Relaxed structures from a DFT study of CHCCHC adsorbed on Ru(0001)

They can include metastable forms and reference structures, such as a clean host or a free molecule. Learned potentials proposed many of the starting structures, and made any amorphous part.

A slab (C4H2Ru64), relaxed in rev-vdW-DF2 with the first 32 atoms held:
70
Lattice="10.8425 0 0 -5.4212 9.3898 0 0 0 22.5" pbc="T T F"
Ru 0 1.565 6
Ru 2.711 1.565 6
Ru 5.421 1.565 6
Ru 8.132 1.565 6
Ru -1.355 3.912 6
Ru 1.355 3.912 6
Ru 4.066 3.912 6
Ru 6.777 3.912 6
Ru -2.711 6.26 6
Ru 0 6.26 6
Ru 2.711 6.26 6
Ru 5.421 6.26 6
Ru -4.066 8.607 6
Ru -1.355 8.607 6
Ru 1.355 8.607 6
Ru 4.066 8.607 6
Ru 1.355 0.783 8.138
Ru 4.066 0.783 8.138
Ru 6.777 0.783 8.138
Ru 9.487 0.783 8.138
Ru 0 3.13 8.138
Ru 2.711 3.13 8.138
Ru 5.421 3.13 8.138
Ru 8.132 3.13 8.138
Ru -1.355 5.477 8.138
Ru 1.355 5.477 8.138
Ru 4.066 5.477 8.138
Ru 6.777 5.477 8.138
Ru -2.711 7.825 8.138
Ru 0 7.825 8.138
Ru 2.711 7.825 8.138
Ru 5.421 7.825 8.138
Ru -1.351 3.9 10.246
Ru 2.726 6.254 10.25
Ru -1.357 8.611 10.234
Ru -0.009 1.556 10.272
Ru 2.718 1.561 10.275
Ru 5.426 1.558 10.264
Ru 8.139 1.568 10.282
Ru 1.361 3.904 10.278
Ru 4.072 3.909 10.267
Ru 6.797 3.898 10.272
Ru -2.71 6.262 10.26
Ru 0.013 6.265 10.266
Ru 5.421 6.255 10.273
Ru -4.059 8.599 10.269
Ru 1.352 8.597 10.284
Ru 4.075 8.59 10.28
Ru 9.486 0.723 12.329
Ru 1.356 0.777 12.332
Ru 4.08 0.77 12.326
Ru 6.782 0.807 12.337
Ru 2.709 3.122 12.335
Ru 5.454 3.128 12.332
Ru 4.072 5.455 12.328
Ru 6.747 5.494 12.321
Ru -2.717 7.833 12.321
Ru 2.73 7.822 12.335
Ru 5.451 7.813 12.332
Ru 0.098 3.052 12.389
Ru 8.075 3.086 12.437
Ru -1.386 5.515 12.371
Ru 1.386 5.465 12.432
Ru 0.041 7.862 12.4
C -1.306 3.818 13.599
C 0.048 5.748 14
C 0.806 6.907 14.068
C -1.022 4.937 14.47
H 1.376 7.251 14.936
H -1.665 5.234 15.307

A slab (C4H2Ru64), relaxed in rev-vdW-DF2 with the first 32 atoms held:
70
Lattice="10.8425 0 0 -5.4212 9.3898 0 0 0 22.5" pbc="T T F"
Ru 0 1.565 6
Ru 2.711 1.565 6
Ru 5.421 1.565 6
Ru 8.132 1.565 6
Ru -1.355 3.912 6
Ru 1.355 3.912 6
Ru 4.066 3.912 6
Ru 6.777 3.912 6
Ru -2.711 6.26 6
Ru 0 6.26 6
Ru 2.711 6.26 6
Ru 5.421 6.26 6
Ru -4.066 8.607 6
Ru -1.355 8.607 6
Ru 1.355 8.607 6
Ru 4.066 8.607 6
Ru 1.355 0.783 8.138
Ru 4.066 0.783 8.138
Ru 6.777 0.783 8.138
Ru 9.487 0.783 8.138
Ru 0 3.13 8.138
Ru 2.711 3.13 8.138
Ru 5.421 3.13 8.138
Ru 8.132 3.13 8.138
Ru -1.355 5.477 8.138
Ru 1.355 5.477 8.138
Ru 4.066 5.477 8.138
Ru 6.777 5.477 8.138
Ru -2.711 7.825 8.138
Ru 0 7.825 8.138
Ru 2.711 7.825 8.138
Ru 5.421 7.825 8.138
Ru 5.419 1.56 10.245
Ru -2.7 6.282 10.231
Ru -0.006 1.554 10.274
Ru 2.714 1.565 10.277
Ru 8.128 1.555 10.277
Ru -1.352 3.916 10.264
Ru 1.365 3.911 10.27
Ru 4.073 3.89 10.263
Ru 6.775 3.913 10.286
Ru 0.006 6.253 10.27
Ru 2.696 6.266 10.252
Ru 5.44 6.254 10.253
Ru -4.049 8.599 10.255
Ru -1.349 8.607 10.275
Ru 1.357 8.607 10.265
Ru 4.071 8.592 10.265
Ru 1.355 0.788 12.328
Ru 4.065 0.794 12.328
Ru 6.747 0.821 12.325
Ru -0.001 3.134 12.324
Ru 2.673 3.102 12.335
Ru 8.164 3.109 12.329
Ru -1.38 5.48 12.323
Ru 1.329 5.474 12.326
Ru -2.716 7.823 12.322
Ru -0.003 7.819 12.326
Ru 9.489 0.792 12.353
Ru 6.833 5.43 12.399
Ru 3.998 5.455 12.377
Ru 2.677 7.838 12.391
Ru 5.429 7.875 12.438
Ru 5.446 3.141 12.456
C 5.491 4.751 13.709
C 4.498 6.91 14.005
C 3.922 8.171 14.029
C 4.616 5.578 14.498
H 3.896 8.856 14.883
H 4.002 5.202 15.324
